Relaxed structures: GaAs0.6875P0.3125/Al0.75Ga0.25As on GaAs(110)

Each layer is strained to the substrate's lattice, and an alloy is one quasirandom cell.

A superlattice of the two layers (Al24As54Ga40P10), relaxed in r2SCAN:
128
Lattice="7.9917 0 0 0 11.302 0 0 0 31.7266" pbc="T T T"
Ga 4.042 11.266 0.947
As 1.998 4.246 0.969
As 5.993 4.246 0.966
Ga 0.001 5.668 0.966
Ga 3.994 5.671 0.985
As 1.998 9.896 0.972
P 5.994 9.895 0.981
Ga 7.945 11.269 0.968
As 4.002 1.377 2.937
Ga 2 2.799 2.941
Ga 5.991 2.807 2.946
As 7.983 7.11 2.94
As 7.985 1.377 2.972
As 4.004 7.107 2.975
Ga 1.996 8.516 2.995
Ga 5.995 8.555 2.957
As 1.998 4.237 4.92
As 5.993 4.239 4.92
Ga 7.985 5.653 4.9
P 1.999 9.89 4.929
P 5.992 9.893 4.928
Ga 3.997 11.219 4.906
Ga 4.002 5.679 4.971
Ga 7.989 11.242 4.969
Ga 2.044 8.467 6.833
As 4.002 1.383 6.859
P 7.983 1.373 6.871
Ga 1.948 2.754 6.87
Ga 6.041 2.764 6.863
P 4.003 7.099 6.873
As 7.985 7.102 6.86
Ga 5.949 8.501 6.865
As 1.997 4.237 8.819
As 5.994 4.237 8.823
Ga 0 5.663 8.832
Ga 3.996 5.685 8.787
As 1.998 9.892 8.823
P 5.992 9.888 8.812
Ga 4.042 11.255 8.83
Ga 7.944 11.276 8.788
As 4.004 1.375 10.811
As 7.983 1.374 10.808
Ga 2.002 2.797 10.797
Ga 5.989 2.81 10.812
As 4.004 7.098 10.805
As 7.983 7.102 10.807
Ga 1.995 8.512 10.843
Ga 5.997 8.55 10.788
As 1.998 4.238 12.77
As 5.993 4.238 12.786
Ga 3.999 5.676 12.809
Ga 7.988 5.651 12.768
P 1.999 9.889 12.778
P 5.993 9.89 12.756
Ga 3.997 11.217 12.775
Ga 7.99 11.243 12.813
P 0.001 1.381 14.718
As 3.995 1.385 14.733
Ga 1.952 2.764 14.72
Ga 6.041 2.76 14.728
As 0.001 7.092 14.731
P 3.996 7.09 14.714
Ga 2.044 8.47 14.68
Ga 5.949 8.472 14.667
Al 3.997 5.676 16.634
Al 0.002 0.015 16.656
As 2.001 4.239 16.686
As 5.992 4.239 16.689
Al 0 5.65 16.707
As 1.996 9.887 16.69
As 5.996 9.888 16.68
Al 3.995 11.29 16.728
As 0.001 1.419 18.674
As 3.996 1.422 18.71
Al 2 2.838 18.696
Al 5.993 2.838 18.698
As 0 7.064 18.705
As 3.997 7.061 18.666
Al 1.998 8.474 18.692
Al 5.995 8.476 18.687
Al 0 0.011 20.684
Ga 3.995 0.004 20.706
As 1.998 4.241 20.701
As 5.995 4.242 20.701
Ga 0.001 5.66 20.708
Ga 3.995 5.661 20.686
As 1.995 9.892 20.69
As 5.997 9.891 20.689
As 0 1.415 22.691
As 3.997 1.418 22.707
Al 1.998 2.83 22.701
Al 5.995 2.83 22.699
As 4 7.069 22.694
As 7.988 7.072 22.707
Ga 1.999 8.482 22.694
Al 5.993 8.489 22.696
Al 0 0.005 24.696
Al 3.997 0.001 24.702
As 1.999 4.241 24.701
As 5.994 4.243 24.697
Al 0.002 5.655 24.703
Al 3.995 5.655 24.697
As 1.998 9.893 24.703
As 5.995 9.889 24.709
As 0.002 1.418 26.701
As 3.995 1.421 26.697
Al 1.998 2.835 26.705
Al 5.995 2.832 26.698
As 0.001 7.072 26.7
As 3.996 7.068 26.7
Al 2 8.479 26.705
Al 5.993 8.481 26.719
Ga 3.996 0.005 28.7
Al 7.99 0.008 28.704
As 1.997 4.24 28.713
As 5.995 4.243 28.698
Ga 3.998 5.663 28.71
Ga 7.99 5.665 28.706
As 1.995 9.893 28.702
As 5.996 9.891 28.726
As 4.004 1.413 30.697
As 7.983 1.411 30.707
Al 1.998 2.82 30.711
Al 5.993 2.834 30.697
As 4.008 7.083 30.712
As 7.98 7.085 30.7
Ga 1.998 8.479 30.708
Al 5.993 8.521 30.762
